Relaxed crystal structures

Cs3NiGeO5 (Cm), relaxed in r2SCAN+U:
{"group": "Cm", "cell": {"a": 5.406, "b": 17.328, "c": 10.871, "beta": 95.56}, "sites": [["Cs", "2a", 0, 0, 0], ["Cs", "2a", 0.3801, 0, 0.2988], ["Cs", "4b", 0.0215, 0.3437, 0.8847], ["Cs", "4b", 0.3065, 0.3478, 0.4259], ["Ni", "2a", 0.4342, 0, 0.6505], ["Ni", "2a", 0.9363, 0, 0.6534], ["Ge", "4b", 0.0941, 0.1964, 0.144], ["O", "2a", 0.1511, 0, 0.5393], ["O", "2a", 0.2202, 0, 0.7637], ["O", "2a", 0.6577, 0, 0.5394], ["O", "2a", 0.7125, 0, 0.7635], ["O", "4b", 0.0366, 0.1142, 0.2266], ["O", "4b", 0.0517, 0.1843, 0.9862], ["O", "4b", 0.4103, 0.225, 0.1995]]}

Cs3NiO2(O2) (P-1), relaxed in r2SCAN+U:
{"group": "P-1", "cell": {"a": 5.397, "b": 7.056, "c": 10.17, "alpha": 103.76, "beta": 92.92, "gamma": 97.54}, "sites": [["Cs", "2i", 0.2128, 0.4261, 0.3727], ["Cs", "2i", 0.2638, 0.4041, 0.845], ["Cs", "2i", 0.2722, 0.9705, 0.1303], ["Ni", "2i", 0.2498, 0.9974, 0.503], ["O", "2i", 0.0262, 0.17, 0.5703], ["O", "2i", 0.0641, 0.309, 0.0847], ["O", "2i", 0.1391, 0.7862, 0.8476], ["O", "2i", 0.4757, 0.8304, 0.4319]]}

Cs2NiTcO6 (P-1), relaxed in r2SCAN+U:
{"group": "P-1", "cell": {"a": 7.634, "b": 5.496, "c": 9.896, "alpha": 90.33, "beta": 87.85, "gamma": 88.07}, "sites": [["Ni", "2i", 0.0015, 0.2502, 0.9958], ["Cs", "2i", 0.4391, 0.7521, 0.1305], ["Cs", "2i", 0.8369, 0.2383, 0.3117], ["Tc", "2i", 0.3117, 0.2546, 0.4077], ["O", "2i", 0.4104, 0.2573, 0.5612], ["O", "2i", 0.4611, 0.2539, 0.2729], ["O", "2i", 0.1727, 0.5022, 0.3959], ["O", "2i", 0.1886, 1.0024, 0.3956], ["O", "2i", 0.1555, -0.0003, 0.9696], ["O", "2i", 0.1539, 0.5048, 0.966]]}

Cs4NiO5 (P-1), relaxed in r2SCAN+U:
{"group": "P-1", "cell": {"a": 5.434, "b": 7.172, "c": 12.287, "alpha": 87.77, "beta": 92.41, "gamma": 95.82}, "sites": [["Cs", "2i", 0.2302, 0.4797, 0.4024], ["Cs", "2i", 0.7332, 0.7376, 0.2312], ["Cs", "2i", 0.2449, 0.1148, 0.2015], ["Cs", "2i", 0.2587, 0.6929, 0.9885], ["Ni", "2i", 0.2497, 0.9957, 0.5028], ["O", "2i", 0.0144, 0.1368, 0.5573], ["O", "2i", 0.4871, 0.8605, 0.446], ["O", "2i", 0.0773, 0.4824, 0.1775], ["O", "2i", 0.8792, 0.3672, 0.238], ["O", "2i", 0.0921, 0.0582, 0.9664]]}

Cs2Rb2NiO5 (P-1), relaxed in r2SCAN+U:
{"group": "P-1", "cell": {"a": 5.39, "b": 7.001, "c": 12.056, "alpha": 87.19, "beta": 92.81, "gamma": 96.11}, "sites": [["Cs", "2i", 0.2271, 0.4725, 0.3992], ["Cs", "2i", 0.7199, 0.7344, 0.2242], ["Rb", "2i", 0.2278, 0.1141, 0.1952], ["Rb", "2i", 0.2407, 0.6966, 0.9882], ["Ni", "2i", 0.2497, 0.9946, 0.5033], ["O", "2i", 0.015, 0.1306, 0.5651], ["O", "2i", 0.4848, 0.8656, 0.4384], ["O", "2i", 0.0804, 0.4794, 0.1709], ["O", "2i", 0.8781, 0.3586, 0.2313], ["O", "2i", 0.0957, 0.0594, 0.9663]]}

Cs4NiO5 (P-1), relaxed in r2SCAN+U:
{"group": "P-1", "cell": {"a": 5.355, "b": 7.584, "c": 13.305, "alpha": 97.78, "beta": 100.14, "gamma": 69.67}, "sites": [["Cs", "2i", 0.7209, 0.4658, 0.4042], ["Cs", "2i", 0.0564, 0.7124, 0.2431], ["Cs", "2i", 0.1051, 0.1736, 0.1947], ["Cs", "2i", 0.5234, 0.7383, 0.006], ["Ni", "1b", 0, 0, 0.5], ["Ni", "1f", 0.5, 0, 0.5], ["O", "2i", 0.1738, 0.1651, 0.5349], ["O", "2i", 0.6829, 0.1593, 0.5438], ["O", "2i", 0.6084, 0.5042, 0.1864], ["O", "2i", 0.488, 0.3666, 0.2093], ["O", "2i", 0.0477, 0.0673, 0.9787]]}

Cs4NiO5 (P-1), relaxed in r2SCAN+U:
{"group": "P-1", "cell": {"a": 5.444, "b": 5.249, "c": 17.826, "alpha": 100.34, "beta": 80.21, "gamma": 88.48}, "sites": [["Cs", "2i", 0.5568, 0.131, 0.1113], ["Cs", "2i", 0.0771, 0.6494, 0.0986], ["Cs", "2i", 0.8571, 0.3884, 0.2826], ["Cs", "2i", 0.3113, 0.9152, 0.3607], ["Ni", "2i", 0.2493, 0.5009, 0.5011], ["O", "2i", -0.0344, 0.538, 0.5701], ["O", "2i", 0.4728, 0.5389, 0.57], ["O", "2i", 0.7102, 0.884, 0.2306], ["O", "2i", 0.5699, 0.6742, 0.1921], ["O", "2i", 0.0616, 0.1036, 0.0234]]}

Cs4NiO5 (P-1), relaxed in r2SCAN+U:
{"group": "P-1", "cell": {"a": 5.365, "b": 5.526, "c": 17.345, "alpha": 83.85, "beta": 92.37, "gamma": 105.39}, "sites": [["Cs", "2i", 0.6917, 0.2883, 0.0552], ["Cs", "2i", 0.0673, 0.8761, 0.1609], ["Cs", "2i", 0.4552, 0.4634, 0.274], ["Cs", "2i", 0.854, 0.0285, 0.3746], ["Ni", "1g", 0, 0.5, 0.5], ["Ni", "1h", 0.5, 0.5, 0.5], ["O", "2i", 0.2781, 0.5354, 0.5686], ["O", "2i", 0.7709, 0.5081, 0.57], ["O", "2i", 0.8755, 0.2734, 0.2164], ["O", "2i", 0.6388, 0.0564, 0.2159], ["O", "2i", 0.1177, 0.109, 0.001]]}

Cs4NiO5 (P-1), relaxed in r2SCAN+U:
{"group": "P-1", "cell": {"a": 5.338, "b": 8.276, "c": 11.645, "alpha": 95.22, "beta": 78.18, "gamma": 102.91}, "sites": [["Cs", "2i", 0.1916, 0.3409, 0.0546], ["Cs", "2i", 0.5744, 0.0651, 0.1797], ["Cs", "2i", 0.953, 0.7382, 0.2457], ["Cs", "2i", 0.2666, 0.4158, 0.3852], ["Ni", "1b", 0, 0, 0.5], ["Ni", "1f", 0.5, 0, 0.5], ["O", "2i", 0.297, 0.1474, 0.5314], ["O", "2i", 0.7812, 0.1346, 0.5558], ["O", "2i", 0.8025, 0.3929, 0.2598], ["O", "2i", 0.6653, 0.4213, 0.1661], ["O", "2i", 0.0548, 0.9742, 0.0479]]}
